Relaxed structures: amorphous SiO2/HfO2 with an oxide layer of 50% Ge and 50% Sn

Each slab has the added oxide between SiO2 below and HfO2 above. Learned potentials melted, quenched and relaxed it. DFT then relaxed only its middle, for up to 12 steps.

A slab (Ge4Hf24O112Si24Sn4), relaxed in r2SCAN:
168
Lattice="10.5 0 0 0 10.5 0 0 0 29" pbc="T T F"
O 7.008 1.477 5.178
O 7.602 4.289 5.211
O 7.91 9.407 5.263
O 3.692 1.853 5.378
O 8.846 6.849 5.436
O 3.615 4.779 5.479
O 2.352 7.379 5.554
O 5.194 10.15 5.582
O 0.074 8.82 5.787
Si 6.789 10.482 5.822
Si 7.038 2.917 5.948
O 2.514 9.981 5.88
Si 9.007 8.393 5.989
Si 3.836 0.393 6.132
Si 3.943 3.288 6.133
Si 7.943 5.652 6.083
Si 2.973 6.073 6.301
Si 1.629 8.667 6.274
O 6.534 6.389 6.396
O 5.534 3.272 6.489
O 8.116 2.613 7.114
O 1.665 5.462 7.052
O 4.109 6.675 7.307
O 2.869 3.189 7.362
O 8.678 5.124 7.447
O 6.96 10.434 7.443
O 8.649 8.45 7.587
O 3.984 0.674 7.738
O 0.127 3.354 7.666
Si 5.672 6.67 7.727
Si 1.584 4.051 7.83
O 1.655 8.47 7.901
Si 9.042 3.619 7.962
O 6.181 8.06 8.423
Si 7.398 9.168 8.363
O 5.913 5.393 8.695
Si 3.614 0.75 9.302
O 1.752 4.115 9.441
Si 1.395 9.095 9.378
O 8.662 3.535 9.514
O 10.353 9.477 9.588
O 2.221 10.479 9.557
O 3.644 2.266 9.832
O 7.831 9.803 9.779
Si 5.556 5.089 10.25
O 4.755 10.44 10.179
O 3.966 4.917 10.34
O 9.656 1.347 10.371
Si 2.959 3.636 10.408
Si 9.258 10.28 10.427
O 1.748 8.022 10.516
Si 9.243 2.849 10.866
O 6.127 3.784 11.014
O 6.026 6.463 11.005
O 10.314 3.851 11.44
Ge 5.136 0.001 11.851
O 2.561 3.316 11.925
Si 2.171 7.408 11.937
O 3.812 7.622 11.882
O 8.146 2.611 12.024
O 9.205 9.887 11.988
Si 5.375 7.434 12.078
O 6.155 8.969 12.086
O 1.59 5.952 12.157
Si 6.605 2.939 12.311
O 6.018 1.373 12.428
Sn 1.085 4.144 12.909
O 3.929 10.352 13.101
O 1.823 8.358 13.245
Sn 8.08 9.092 13.402
O 0.383 2.279 13.502
O 5.642 6.831 13.537
O 6.337 3.674 13.701
O 8.898 7.406 13.707
Ge 2.95 9.331 14.114
O 8.896 4.787 14.31
Ge 9.767 1.595 14.582
O 1.789 4.786 14.665
O 8.848 10.474 14.732
O 1.849 0.02 14.833
Si 8.814 6.302 14.873
O 6.69 9.243 14.943
O 8.165 2.166 15.03
Hf 7.338 4.038 15.425
Sn 5.566 7.45 15.383
O 7.221 6.252 15.498
O 3.889 8.691 15.509
Hf 6.967 0.636 15.826
Si 2.82 4.651 15.848
O 4.141 5.743 15.949
O 3.37 3.131 15.998
O 0.131 1.392 16.169
O 9.733 6.451 16.177
Si 1.174 0.117 16.273
O 6.109 2.518 16.273
O 0.367 9.315 16.736
O 9.154 3.781 16.823
O 5.137 0.336 16.933
O 2.456 0.295 17.373
Hf 4.494 2.298 17.355
O 2.231 5.041 17.368
O 5.351 7.665 17.442
O 7.949 0.409 17.489
O 7.104 4.802 17.637
Hf 9.154 5.656 17.93
O 8.179 7.715 17.867
Hf 4.092 9.386 17.915
Hf 4.009 6.09 18.021
Sn 9.692 2.433 18.111
O 2.782 7.801 18.141
O 1.19 2.412 18.249
Hf 9.703 9.049 18.316
O 4.454 4.127 18.396
O 10.168 0.586 18.807
O 0.03 7.087 18.79
O 10.384 4.396 19.036
O 5.739 2.162 19.08
Hf 1.82 4.058 19.194
O 5.752 9.472 19.18
Hf 6.975 0.631 19.303
Hf 1.675 0.679 19.344
Hf 6.375 4.236 19.339
Hf 6.814 7.658 19.277
O 5.428 6.137 19.544
Ge 1.574 7.587 19.477
O 8.241 2.425 19.638
O 0.836 9.223 19.594
O 3.264 9.847 19.694
O 2.931 2.366 19.827
O 8.039 5.904 19.784
O 2.616 6.008 19.771
O 8.229 9.398 19.823
O 1.771 0.702 21.419
O 7.021 0.685 21.419
O 1.772 4.196 21.413
O 7.021 4.186 21.413
O 1.771 7.704 21.416
O 7.021 7.689 21.417
O 4.3 0.693 21.612
O 9.55 0.695 21.615
O 4.3 4.193 21.608
O 9.55 4.193 21.614
O 4.3 7.696 21.61
O 9.548 7.698 21.616
Hf 3.185 2.444 21.898
Hf 8.436 2.442 21.9
Hf 3.188 5.945 21.894
Hf 8.438 5.942 21.899
Hf 3.184 9.445 21.901
Hf 8.434 9.445 21.903
Hf 0.521 0.698 23.006
Hf 5.77 0.688 23.003
Hf 0.526 4.196 23.001
Hf 5.773 4.188 22.998
Hf 0.523 7.699 23.003
Hf 5.771 7.689 23.002
O 4.624 2.441 23.426
O 7.065 2.437 23.371
O 9.875 2.447 23.431
O 1.819 2.451 23.374
O 1.821 5.948 23.367
O 4.628 5.942 23.422
O 7.07 5.932 23.372
O 9.881 5.947 23.426
O 1.816 9.449 23.376
O 4.623 9.441 23.429
O 7.065 9.434 23.377
O 9.873 9.45 23.432

A slab (Ge4Hf24O112Si24Sn4), relaxed in r2SCAN:
168
Lattice="10.5 0 0 0 10.5 0 0 0 29" pbc="T T F"
O 0.666 5.363 5.045
O 9.705 2.914 5.127
O 2.442 7.147 5.414
O 4.953 0.424 5.485
O 10.183 0.298 5.553
O 7.594 1.298 5.565
O 0.193 8.203 5.651
O 2.316 9.972 5.651
Si 9.18 1.547 5.903
Si 10.303 4.247 5.86
O 4.221 5.457 5.893
Si 0.956 6.766 5.868
O 5.508 2.968 6.02
O 4.506 8.368 6.113
Si 0.749 9.684 6.117
Si 6.073 1.426 6.167
O 6.653 5.391 6.158
Si 3.874 9.891 6.188
O 9.153 5.271 6.319
Si 3.725 6.947 6.35
Si 5.353 4.503 6.537
O 0.578 3.699 7.181
Si 7.882 5.614 7.163
O 9.308 1.839 7.502
O 0.909 6.389 7.467
O 6.154 0.969 7.733
O 0.769 9.697 7.75
O 7.91 7.113 7.814
O 3.804 10.355 7.752
O 3.369 6.848 7.946
O 5.13 4.514 8.158
Si 10.492 2.656 8.277
O 7.689 4.542 8.385
Si 4.909 0.551 8.702
O 1.204 1.643 8.655
Si 2.011 6.292 8.653
Si 0.979 0.086 9.079
Si 6.316 4.756 9.242
O 4.39 1.934 9.378
O 2.261 4.824 9.361
Si 7.742 7.187 9.432
O 9.868 3.347 9.59
O 6.409 6.285 9.796
O 1.529 7.222 9.888
O 10.143 0.072 10.012
O 2.184 10.075 10.039
O 5.262 10.09 9.953
O 9.052 6.476 10.076
O 7.638 8.644 10.116
O 6.138 3.715 10.44
Si 4.947 2.658 10.72
Si 2.413 4.382 10.934
Si 10.005 3.411 11.206
O 3.676 3.46 11.312
O 1.084 3.657 11.469
Si 1.625 7.032 11.499
Si 5.237 10.45 11.55
Si 10.003 0.416 11.6
O 5.599 1.537 11.691
Si 9.195 6.262 11.684
Si 7.73 8.828 11.746
Si 2.271 9.9 11.66
O 9.577 1.971 11.828
O 2.628 5.771 11.783
O 9.124 4.63 11.856
O 0.161 6.777 12.126
O 2.221 8.361 12.139
O 3.727 10.39 12.147
O 6.304 9.445 12.247
O 8.876 9.901 12.163
O 0.975 0.172 12.274
O 8.1 7.324 12.318
O 1.424 5.319 14.225
O 2.335 2.931 14.525
O 4.803 3.708 14.601
O 9.15 5.754 14.621
Sn 3.333 5.012 14.668
O 5.083 1.027 14.76
O 3.749 6.912 14.917
Ge 3.862 2.241 15.066
Ge 0.253 6.087 15.21
O 10.076 2.851 15.451
O 0.952 7.668 15.698
O 7.62 2.179 15.751
Sn 8.578 4.182 15.84
O 10.097 10.198 15.802
Ge 6.272 1.023 16.057
O 3.193 9.418 16.077
Ge 2.839 7.743 16.152
O 6.968 5.019 16.446
O 7.074 10.049 16.386
Hf 1.428 3.214 16.493
Sn 9.375 1.318 16.583
O 3.054 1.728 16.601
O 2.945 4.627 16.6
O 0.023 5.036 16.677
Sn 10.417 8.9 17.206
O 5.416 1.111 17.655
O 0.596 1.846 17.703
O 2.851 7.063 17.769
Hf 3.372 10.453 17.813
O 8.676 3.643 18.077
O 8.363 1.019 18.219
O 8.602 8.898 18.196
O 1.557 9.476 18.236
O 4.999 3.685 18.281
O 0.044 7.229 18.257
Hf 6.745 4.81 18.401
O 4.94 9.227 18.378
O 1.534 4.053 18.547
Hf 6.874 10.068 18.494
Hf 3.458 5.063 18.636
Hf 10.142 5.144 18.822
O 5.345 6.197 18.764
O 8.243 6.005 19.061
O 3.172 1.295 19.401
Hf 8.548 2.233 19.848
Hf 1.322 2.288 19.807
Hf 4.994 2.329 19.776
Hf 1.543 7.817 19.79
Hf 4.789 7.805 19.846
Hf 8.868 7.736 19.874
O 6.662 1.044 19.989
O 3.135 6.455 20.099
O 6.829 8.633 20.134
O 10.251 1.229 20.171
O 6.821 3.655 20.187
O 3.427 3.719 20.295
O 10.163 3.7 20.27
O 3.21 9.021 20.295
O 10.386 8.963 20.348
O 0.018 6.346 20.376
O 1.542 2.565 21.947
O 5.045 2.563 21.942
O 8.544 2.567 21.941
O 1.551 7.816 21.928
O 5.045 7.814 21.939
O 8.544 7.816 21.932
O 1.55 5.091 22.131
O 5.048 5.09 22.132
O 8.548 5.094 22.13
O 1.548 10.346 22.125
O 5.05 10.342 22.138
O 8.546 10.344 22.132
Hf 3.299 3.975 22.425
Hf 6.798 3.977 22.421
Hf 10.297 3.979 22.426
Hf 3.297 9.228 22.417
Hf 6.798 9.229 22.422
Hf 10.298 9.231 22.411
Hf 1.547 1.31 23.526
Hf 5.048 1.314 23.527
Hf 8.548 1.315 23.525
Hf 1.551 6.568 23.515
Hf 5.049 6.561 23.522
Hf 8.549 6.566 23.517
O 3.294 0.165 23.946
O 10.3 0.167 23.943
O 3.297 2.607 23.901
O 6.795 2.608 23.896
O 10.291 2.611 23.903
O 3.3 5.417 23.947
O 6.799 5.415 23.945
O 10.3 5.422 23.945
O 3.292 7.859 23.892
O 6.801 7.857 23.895
O 10.299 7.862 23.882
O 6.8 0.165 23.953

A slab (Ge4Hf24O112Si24Sn4), relaxed in r2SCAN:
168
Lattice="10.5 0 0 0 10.5 0 0 0 30" pbc="T T F"
O 9.567 7.525 5.488
O 6.724 8.22 5.467
O 1.742 6.793 5.944
O 4.538 7.1 5.988
Si 8.147 7.855 6.256
Si 5.357 8.448 6.405
Si 0.199 6.823 6.466
O 7.968 3.675 6.637
O 10.166 5.298 6.716
Si 3.17 6.574 6.716
O 4.016 9.436 6.747
O 6.979 1.038 6.929
O 5.403 3.307 6.917
O 3.407 5.007 6.968
O 8.493 9.266 7.038
O 7.877 6.436 7.101
Si 6.842 2.643 7.265
Si 8.683 5.002 7.322
Si 7.304 10.127 7.75
O 6.141 8.973 7.762
Si 4.506 4.257 7.883
O 0.11 7.643 7.868
O 3.148 7.397 8.121
Si 3.329 9.028 8.196
O 1.824 9.548 8.445
O 5.345 5.358 8.797
O 6.963 2.756 8.875
O 3.683 3.305 8.895
O 8.854 4.557 8.896
Si 0.592 8.653 9.032
O 7.638 0.006 9.276
O 9.391 1.949 9.522
O 4.172 9.455 9.511
O 10.077 9.801 9.516
Si 8.35 3.209 9.637
Si 9.028 0.418 9.98
Si 3.768 2.948 10.442
O 0.673 7.684 10.358
O 3.628 1.352 10.54
Si 5.193 5.432 10.456
Si 4.47 0.004 10.722
O 5.974 0.575 10.783
O 5.051 3.851 10.943
O 3.85 6.189 11.027
O 6.473 6.281 10.992
O 2.427 3.416 11.172
O 8.283 3.55 11.216
O 10.094 5.469 11.518
O 8.73 7.565 11.533
O 8.541 0.375 11.552
Si 10.263 7.072 11.564
O 6.698 8.879 11.907
Si 6.996 10.483 11.887
Si 7.199 7.34 11.997
Si 9.409 4.175 12.21
O 4.226 9.912 12.219
O 0.195 3.236 12.485
Si 1.749 3.695 12.579
Si 3.431 6.126 12.624
O 2.052 5.27 12.86
O 0.448 7.573 12.935
O 6.339 0.606 13.275
O 4.636 5.265 13.291
O 3.293 7.561 13.332
O 6.982 6.812 13.532
O 8.712 4.438 13.633
Si 4.978 10.27 13.632
O 2.329 2.795 13.801
Ge 5.755 5.877 14.477
O 5.712 9.002 14.533
O 8.572 9.649 14.508
Ge 0.81 7.618 14.6
O 3.795 10.434 14.685
O 1.707 9.075 14.957
Ge 8.027 3.836 15.125
O 0.438 1.428 15.193
Si 1.628 2.581 15.243
O 6.371 4.395 15.158
Sn 3.709 8.293 15.174
O 8.082 2.132 15.448
Ge 7.262 8.895 15.418
O 1.94 6.548 15.509
O 9.924 7.39 15.55
O 4.819 6.735 15.669
Sn 9.156 0.546 15.827
O 1.122 4.028 15.777
O 2.642 1.903 16.314
O 7.329 7.375 16.253
Sn 1.952 0.062 16.401
O 8.722 4.701 16.444
Si 1.706 5.323 16.571
O 7.448 10.034 16.812
Hf 8.975 6.579 17.01
O 3.396 9.256 16.967
O 0.038 10.086 16.986
O 3.073 5.092 17.351
O 0.531 5.667 17.704
O 9.045 8.092 18.533
O 1.91 0.331 18.655
O 5.453 2.963 18.697
O 8.831 3.004 18.741
O 5.357 8.243 18.706
O 5.335 0.22 18.78
O 1.795 8.252 18.819
O 8.839 0.168 18.926
O 1.788 3.303 18.883
Hf 3.784 4.157 18.943
O 5.482 5.453 18.86
O 8.696 5.536 18.874
Hf 7.029 9.551 18.905
Hf 3.659 9.385 19.043
Sn 10.471 4.159 19.076
Hf 0.1 9.488 19.061
Hf 7.081 4.144 19.205
Hf 5.399 6.892 20.233
Hf 5.339 1.562 20.273
Hf 8.838 1.582 20.324
Hf 1.861 1.673 20.264
Hf 8.852 6.94 20.34
Hf 1.834 6.97 20.358
O 7.167 8.031 20.38
O 3.631 2.7 20.461
O 3.402 5.461 20.509
O 0.056 2.711 20.581
O 7.099 2.728 20.616
O 0.213 5.498 20.61
O 0.049 8.049 20.631
O 3.629 7.978 20.562
O 0.185 0.217 20.717
O 3.569 0.191 20.719
O 7.049 0.191 20.712
O 7.111 5.47 20.803
O 1.842 1.345 22.408
O 5.354 1.346 22.405
O 8.847 1.352 22.405
O 1.85 6.594 22.4
O 5.346 6.597 22.402
O 8.846 6.6 22.4
O 1.848 4.065 22.596
O 5.347 4.067 22.592
O 8.847 4.072 22.6
O 1.845 9.317 22.597
O 5.346 9.319 22.602
O 8.846 9.322 22.596
Hf 0.098 5.184 22.883
Hf 3.597 5.183 22.883
Hf 7.096 5.186 22.883
Hf 0.096 10.437 22.889
Hf 3.596 10.431 22.888
Hf 7.096 10.438 22.89
Hf 1.846 2.598 23.991
Hf 5.348 2.6 23.987
Hf 8.847 2.599 23.991
Hf 1.845 7.845 23.986
Hf 5.345 7.846 23.989
Hf 8.845 7.85 23.985
O 0.094 1.304 24.366
O 3.599 1.303 24.357
O 7.1 1.305 24.365
O 0.098 3.747 24.414
O 3.597 3.745 24.413
O 7.094 3.748 24.412
O 0.098 6.553 24.354
O 3.597 6.551 24.358
O 7.095 6.554 24.357
O 0.094 8.995 24.413
O 3.593 8.993 24.416
O 7.096 8.995 24.415

A slab (Ge4Hf24O112Si24Sn4), relaxed in r2SCAN:
168
Lattice="10.5 0 0 0 10.5 0 0 0 29" pbc="T T F"
O 8.241 4.316 5.021
O 0.232 5.026 5.14
O 5.349 4.508 5.154
O 10.277 2.437 5.543
O 2.716 5.594 5.554
O 0.695 7.567 5.611
Si 9.689 3.949 5.727
Si 6.854 4.629 5.836
O 0.072 10.287 5.789
O 8.18 1.117 5.983
Si 1.188 6.043 5.958
O 2.595 9.152 5.97
Si 3.985 4.705 6.079
O 5.634 1.477 6.203
Si 9.772 1.103 6.341
O 3.477 3.138 6.318
O 6.851 6.189 6.346
Si 0.996 9.025 6.277
O 5.046 8.304 6.782
Si 7.044 1.832 6.898
Si 4.295 1.884 7.015
O 6.988 3.467 6.987
Si 3.743 9.258 7.119
O 3.729 0.395 7.332
O 4.532 5.652 7.33
Si 5.669 6.847 7.285
O 9.613 4.097 7.354
O 0.929 5.877 7.569
O 0.747 9.041 7.888
O 9.845 1.242 7.992
O 7.288 1.22 8.394
O 4.702 2.615 8.4
Si 10.188 5.199 8.392
O 3.22 8.6 8.512
O 8.946 6.193 8.677
O 6.398 7.083 8.71
Si 1.768 8.886 9.143
Si 8.676 1.37 9.196
Si 7.678 6.582 9.573
O 0.403 4.529 9.673
Si 4.321 2.822 9.967
O 1.842 10.2 10.035
O 8.8 0.049 10.102
O 8.378 2.711 10.14
O 3.071 3.906 10.102
O 1.42 7.704 10.19
O 1.185 2.106 10.375
O 7.334 5.247 10.401
O 8.096 7.89 10.401
Si 1.48 3.693 10.549
O 3.722 1.467 10.658
O 5.713 3.255 10.668
Si 2.194 0.971 10.931
Si 7.276 3.698 10.925
Si 8.632 9.253 11.048
O 10.126 9.037 11.62
Sn 4.376 6.365 11.714
Si 0.747 7.901 11.662
O 1.265 3.939 12.111
O 0.175 6.482 12.059
O 7.627 9.54 12.259
O 1.961 0.615 12.5
O 7.507 3.798 12.515
O 1.824 8.465 12.794
O 2.797 5.827 13.017
Ge 1.039 5.373 13.123
O 5.915 1.238 13.186
O 4.591 7.578 13.235
O 9.226 1.714 13.414
Sn 7.722 0.493 13.495
Si 1.801 9.945 13.597
O 10.092 4.752 13.983
Sn 8.621 3.446 14.12
O 0.383 9.979 14.396
Hf 3.083 7.368 14.513
O 3.099 9.732 14.536
Si 5.562 1.892 14.626
O 1.201 6.393 14.715
O 4.332 2.895 14.782
O 9.136 7.547 14.877
O 7.076 2.397 15.153
O 8.129 10.077 15.264
Ge 9.662 9.132 15.358
O 5.419 0.664 15.689
O 1.145 3.436 15.799
O 3.536 5.693 15.839
Sn 10.008 6.019 15.79
O 4.912 7.825 15.818
O 8.631 4.512 15.869
Hf 3.131 3.669 16.161
Hf 4.214 9.658 16.447
O 5.957 5.301 16.499
O 2.496 8.249 16.46
O 1.617 2.221 16.554
Si 4.816 6.399 16.635
O 9.264 1.346 16.938
O 10.33 8.794 16.931
Hf 7.342 0.901 16.997
Hf 7.466 4.596 17.552
O 0.425 6.082 17.551
Ge 1.439 9.013 17.67
O 2.797 10.373 17.731
O 8.29 6.414 17.815
O 5.612 10.067 17.849
O 6.863 2.565 17.973
O 3.781 3.501 17.959
O 4.494 6.795 18.141
Hf 0.139 2.054 18.198
O 9.168 3.441 18.519
O 1.1 3.811 18.62
O 7.968 10.243 18.63
O 0.487 10.405 18.745
Si 0.516 5.301 18.957
O 2.011 8.372 19.233
O 7.184 4.868 19.633
Ge 9.416 10.14 19.613
Hf 2.899 3.633 19.706
O 1.948 5.63 19.705
Hf 2.73 0.033 19.847
O 1.866 1.808 19.78
Hf 8.12 6.787 19.763
Hf 3.49 6.942 19.797
Hf 6.079 10.066 19.811
Hf 7.799 2.874 19.935
O 6.876 8.241 20.034
O 4.37 1.057 20.149
O 9.57 1.407 20.147
O 9.885 5.476 20.109
O 9.611 8.508 20.223
O 4.29 5.045 20.335
O 4.341 8.782 20.295
O 6.842 1.313 20.447
O 3.183 3.269 21.911
O 8.433 3.262 21.911
O 3.182 6.764 21.91
O 8.432 6.766 21.91
O 3.181 10.262 21.909
O 8.431 10.265 21.912
O 0.463 3.263 22.107
O 5.711 3.264 22.109
O 0.46 6.76 22.108
O 5.711 6.765 22.106
O 0.458 10.262 22.107
O 5.712 10.265 22.108
Hf 4.599 1.513 22.392
Hf 9.847 1.514 22.393
Hf 4.597 5.014 22.394
Hf 9.847 5.011 22.394
Hf 4.597 8.515 22.393
Hf 9.846 8.511 22.393
Hf 1.935 3.263 23.497
Hf 7.185 3.263 23.498
Hf 1.934 6.761 23.497
Hf 7.183 6.764 23.496
Hf 1.933 10.261 23.494
Hf 7.185 10.264 23.498
O 0.79 1.513 23.92
O 3.231 1.515 23.862
O 6.039 1.513 23.922
O 8.482 1.517 23.869
O 0.788 5.011 23.924
O 3.231 5.016 23.869
O 6.038 5.015 23.921
O 8.479 5.014 23.866
O 0.79 8.511 23.917
O 3.232 8.513 23.868
O 6.04 8.516 23.92
O 8.482 8.514 23.869

A slab (Ge4Hf24O112Si24Sn4), relaxed in r2SCAN:
168
Lattice="10.5 0 0 0 10.5 0 0 0 29" pbc="T T F"
O 6.974 1.133 5.18
O 1.548 0.157 5.404
O 4.211 0.313 5.361
O 9.504 0.503 5.37
O 8.792 3.213 5.37
Si 8.408 1.641 5.769
O 10.424 8.464 5.898
Si 5.689 0.572 6.031
O 9.564 5.928 6.018
Si 2.854 0.858 6.077
Si 0.152 10.073 6.064
O 3.076 2.492 6.152
Si 8.686 4.574 6.315
O 7.142 5.053 6.297
O 6.045 9.573 6.525
Si 9.586 7.378 6.795
O 4.683 4.481 6.914
O 8.088 7.968 6.894
O 5.433 1.809 7.067
Si 4.251 2.934 7.213
O 8.391 1.663 7.404
Si 5.97 5.375 7.361
O 5.741 6.997 7.44
Si 6.633 8.383 7.438
O 2.651 0.529 7.687
O 0.504 2.255 7.742
O 0.215 10.229 7.699
O 9.149 4.119 7.809
Si 9.465 2.589 8.206
Si 1.196 0.878 8.321
O 10.138 7.206 8.329
O 3.826 2.789 8.753
O 6.43 4.784 8.796
O 6.766 9.087 8.88
O 9.51 2.537 9.827
O 8.505 0.207 9.863
O 1.275 0.878 9.943
Si 10.134 7.066 9.956
Si 3.769 3.487 10.203
O 4.286 4.998 10.16
Si 5.895 5.307 10.23
Si 7.146 9.893 10.165
O 0.486 5.691 10.341
O 5.992 0.46 10.399
O 0.261 8.422 10.56
O 5.739 6.84 10.743
O 8.679 6.905 10.736
Si 8.936 1.409 10.844
O 2.253 3.489 10.848
O 3.641 0.753 10.914
O 4.928 2.82 11.12
O 7.023 4.678 11.179
Si 2.096 0.679 11.349
Si 5.076 1.237 11.424
O 7.397 9.068 11.526
O 7.683 2.133 11.563
Sn 1.157 4.63 11.8
O 9.882 0.774 11.973
O 1.939 9.76 12.039
Si 8.083 7.691 12.053
Si 7.55 3.611 12.227
Sn 0.008 9.413 12.254
Si 5.48 6.978 12.361
O 4.825 8.434 12.613
O 1.859 1.639 12.686
O 9.001 3.898 12.927
O 7.011 6.88 12.937
O 5.452 1.047 12.985
O 4.585 5.812 13.046
O 9.222 8.211 13.099
O 6.394 3.493 13.351
O 1.552 5.747 13.373
Ge 1.93 0.495 14.093
Si 5.992 2.095 14.106
Ge 4.278 8.761 14.241
O 0.516 9.887 14.223
O 3.466 10.234 14.357
Ge 3.753 5.781 14.638
O 3.099 7.491 14.632
O 3.032 4.162 14.675
O 7.34 1.83 14.943
Sn 8.949 3.276 14.93
Si 0.825 5.661 14.957
O 10.41 6.944 14.968
O 0.165 4.208 15.053
O 4.892 2.507 15.223
O 5.667 8.674 15.246
O 2.019 1.554 15.473
Hf 9.773 8.7 15.572
O 8.128 9.89 15.557
O 9.69 1.662 15.756
O 7.758 4.596 15.796
Ge 3.089 2.951 15.985
O 4.914 5.789 15.962
O 1.844 5.857 16.208
O 8.066 7.64 16.154
Si 6.901 8.92 16.271
Sn 5.966 4.007 16.424
Hf 8.223 0.966 17.08
O 10.445 9.839 17.092
O 4.206 3.492 17.303
O 6.521 10.206 17.285
O 1.902 3.011 17.364
Hf 1.107 1.059 17.615
O 6.95 2.557 17.575
O 6.393 7.901 17.696
O 2.93 0.394 17.844
O 10.084 7.319 17.772
O 3.072 7.989 17.787
Hf 8.124 6.551 17.986
O 6.231 5.242 18.141
Hf 4.679 6.769 18.076
O 9.799 1.907 18.153
Hf 1.503 6.499 18.163
O 8.595 4.804 18.843
O 3.322 5.53 18.825
O 8.39 10.188 18.928
Hf 2.99 3.569 19.143
O 0.94 4.871 19.056
Hf 10.04 9.018 19.203
Hf 3.017 9.512 19.241
Hf 6.45 9.313 19.303
Hf 10.043 3.452 19.362
Hf 6.703 3.581 19.353
O 1.042 10.31 19.367
O 4.827 10.258 19.618
O 4.987 7.637 19.749
O 8.232 7.665 19.662
O 1.285 7.777 19.745
O 1.38 2.409 19.757
O 4.829 2.871 19.764
O 8.229 2.493 19.917
O 3.046 3.687 21.422
O 6.557 3.685 21.425
O 10.054 3.687 21.425
O 3.049 8.935 21.417
O 6.558 8.935 21.419
O 10.052 8.936 21.418
O 3.048 1.158 21.617
O 6.554 1.157 21.615
O 10.05 1.159 21.62
O 3.052 6.407 21.618
O 6.55 6.406 21.614
O 10.049 6.406 21.618
Hf 1.299 2.274 21.909
Hf 4.801 2.272 21.901
Hf 8.302 2.276 21.907
Hf 1.3 7.521 21.9
Hf 4.802 7.522 21.902
Hf 8.301 7.523 21.9
Hf 3.049 4.936 23.009
Hf 6.55 4.938 23.008
Hf 10.05 4.936 23.011
Hf 3.049 10.183 23.004
Hf 6.553 10.187 23.004
Hf 10.05 10.183 23.006
O 1.299 0.829 23.435
O 4.801 0.831 23.427
O 8.3 0.833 23.434
O 1.302 3.64 23.385
O 4.797 3.641 23.373
O 8.305 3.641 23.384
O 1.299 6.083 23.432
O 4.802 6.083 23.435
O 8.296 6.085 23.432
O 1.303 8.886 23.374
O 4.802 8.89 23.373
O 8.304 8.89 23.375
